Relaxed crystal structures

NaC2O2 (P21/c), relaxed in r2SCAN+rVV10:
{"group": "P2_1/c", "cell": {"a": 3.437, "b": 6.754, "c": 10.17, "beta": 91.09}, "sites": [["Na", "4e", 0.2133, 0.0637, 0.3485], ["C", "4e", 0.3865, 0.6424, 0.4988], ["C", "4e", 0.3989, 0.0216, 0.9043], ["O", "4e", 0.2547, 0.6852, 0.003], ["O", "4e", 0.2801, 0.0564, 0.7892]]}

Ti2O3(C4O4) (Cmmm), relaxed in r2SCAN+rVV10:
{"group": "Cmmm", "cell": {"a": 12.217, "b": 3.698, "c": 7.111}, "sites": [["Ti", "4g", 0.1474, 0, 0], ["O", "2a", 0, 0, 0], ["O", "4g", 0.3179, 0, 0], ["O", "8o", 0.139, 0, 0.2847], ["C", "8o", 0.0605, 0, 0.397]]}

TaC2O4 (Fmmm), relaxed in r2SCAN+rVV10:
{"group": "Fmmm", "cell": {"a": 7.659, "b": 7.711, "c": 14.43}, "sites": [["Ta", "8d", 0.25, 0, 0.25], ["O", "8i", 0, 0, 0.265], ["O", "8f", 0.25, 0.25, 0.25], ["O", "16n", 0.2204, 0, 0.1064], ["C", "16n", 0.0958, 0, 0.0505]]}

TaC2O4 (C2/m), relaxed in r2SCAN+rVV10:
{"group": "C2/m", "cell": {"a": 7.592, "b": 7.553, "c": 7.897, "beta": 114.31}, "sites": [["Ta", "4f", 0.25, 0.25, 0.5], ["O", "4i", 0.217, 0, 0.5276], ["O", "4h", 0, 0.295, 0.5], ["O", "8j", 0.1191, 0.2231, 0.2117], ["C", "8j", 0.0557, 0.0971, 0.1004]]}

TaC2O4 (Cm), relaxed in r2SCAN+rVV10:
{"group": "Cm", "cell": {"a": 7.509, "b": 7.482, "c": 8.113, "beta": 116.7}, "sites": [["Ta", "4b", 0, 0.2485, 0], ["C", "4b", 0.1988, 0.0979, 0.4022], ["C", "4b", 0.3004, 0.0983, 0.6033], ["O", "2a", 0.0138, 0, 0.9457], ["O", "2a", 0.4459, 0, 0.9884], ["O", "4b", 0.1442, 0.2229, 0.2885], ["O", "4b", 0.2645, 0.2949, 0.0333], ["O", "4b", 0.3583, 0.2288, 0.7118]]}

Zr2O3(C4O4) (Cmmm), relaxed in r2SCAN+rVV10:
{"group": "Cmmm", "cell": {"a": 13.309, "b": 3.945, "c": 7.377}, "sites": [["Zr", "4g", 0.1459, 0, 0], ["O", "2a", 0, 0, 0], ["O", "4g", 0.3141, 0, 0], ["O", "8o", 0.1276, 0, 0.2919], ["C", "8o", 0.0556, 0, 0.4008]]}

NbC2O4 (Cm), relaxed in r2SCAN+rVV10:
{"group": "Cm", "cell": {"a": 7.562, "b": 7.429, "c": 8.002, "beta": 114.56}, "sites": [["Nb", "4b", 0, 0.2486, 0], ["C", "4b", 0.1855, 0.0993, 0.3995], ["C", "4b", 0.2947, 0.0985, 0.5988], ["O", "2a", 0.5461, 0, 0.055], ["O", "2a", 0.9418, 0, 0.019], ["O", "4b", 0.1293, 0.2297, 0.2911], ["O", "4b", 0.2204, 0.2037, 0.9663], ["O", "4b", 0.3621, 0.2234, 0.7118]]}

NbC2O4 (Amm2), relaxed in r2SCAN+rVV10:
{"group": "Amm2", "cell": {"a": 3.818, "b": 14.488, "c": 7.826}, "sites": [["Nb", "4d", 0, 0.2465, 0], ["C", "4d", 0, 0.0503, 0.1793], ["C", "4d", 0, 0.0507, 0.3676], ["O", "4d", 0, 0.1059, 0.0578], ["O", "4d", 0, 0.1074, 0.4873], ["O", "4d", 0, 0.2344, 0.7733], ["O", "4e", 0.5, 0.25, 0.0313]]}

NbC2O4 (P-1), relaxed in r2SCAN+rVV10:
{"group": "P-1", "cell": {"a": 5.221, "b": 5.378, "c": 7.636, "alpha": 105.36, "beta": 75.7, "gamma": 89.66}, "sites": [["Nb", "1g", 0, 0.5, 0.5], ["Nb", "1f", 0.5, 0, 0.5], ["O", "2i", 0.787, 0.2157, 0.534], ["O", "2i", 0.6851, 0.7223, 0.5468], ["O", "2i", 0.0305, 0.3824, 0.2102], ["O", "2i", 0.6866, 0.8602, 0.2118], ["C", "2i", 0.01, 0.1711, 0.0988], ["C", "2i", 0.8598, 0.9414, 0.1]]}

MgNbC2O5 (C2/m), relaxed in r2SCAN+rVV10:
{"group": "C2/m", "cell": {"a": 12.805, "b": 3.846, "c": 9.904, "beta": 103.21}, "sites": [["Nb", "4i", 0.1008, 0, 0.1263], ["Mg", "4i", 0.7943, 0, 0.1277], ["O", "4i", 0.9395, 0, 0.079], ["O", "4i", 0.2456, 0, 0.0999], ["O", "4i", 0.6207, 0, 0.152], ["O", "4i", 0.0989, 0, 0.3356], ["O", "4i", 0.8436, 0, 0.3336], ["C", "4i", 0.0438, 0, 0.4251], ["C", "4i", 0.9287, 0, 0.4229]]}

MgTaC2O5 (C2/m), relaxed in r2SCAN+rVV10:
{"group": "C2/m", "cell": {"a": 12.826, "b": 3.847, "c": 9.87, "beta": 102.94}, "sites": [["Ta", "4i", 0.1002, 0, 0.1258], ["Mg", "4i", 0.7941, 0, 0.1281], ["O", "4i", 0.9393, 0, 0.0795], ["O", "4i", 0.2455, 0, 0.1012], ["O", "4i", 0.619, 0, 0.1507], ["O", "4i", 0.0989, 0, 0.3348], ["O", "4i", 0.8437, 0, 0.3345], ["C", "4i", 0.0436, 0, 0.4246], ["C", "4i", 0.9288, 0, 0.4231]]}

MgNbC2O5 (P-1), relaxed in r2SCAN+rVV10:
{"group": "P-1", "cell": {"a": 6.59, "b": 3.892, "c": 9.905, "alpha": 88.46, "beta": 99.83, "gamma": 73.23}, "sites": [["Nb", "2i", 0.1882, 0.8648, 0.1288], ["Mg", "2i", 0.5776, 0.1991, 0.1248], ["O", "2i", 0.876, 0.0591, 0.0815], ["O", "2i", 0.4809, 0.7506, 0.097], ["O", "2i", 0.2218, 0.3713, 0.1498], ["O", "2i", 0.2477, 0.8531, 0.3432], ["O", "2i", 0.6609, 0.1542, 0.3303], ["C", "2i", 0.3865, 0.9384, 0.4285], ["C", "2i", 0.573, 0.0686, 0.4215]]}

MgNbC2O5 (C2/m), relaxed in r2SCAN+rVV10:
{"group": "C2/m", "cell": {"a": 12.291, "b": 3.788, "c": 10.998, "beta": 117.22}, "sites": [["Nb", "4i", 0.9268, 0, 0.0957], ["Mg", "4i", 0.6675, 0, 0.1799], ["O", "4i", 0.7909, 0, 0.1113], ["O", "4i", 0.1177, 0, 0.0981], ["O", "4i", 0.4783, 0, 0.123], ["O", "4i", 0.0394, 0, 0.3157], ["O", "4i", 0.7917, 0, 0.3715], ["C", "4i", 0.0142, 0, 0.4143], ["C", "4i", 0.9052, 0, 0.4383]]}
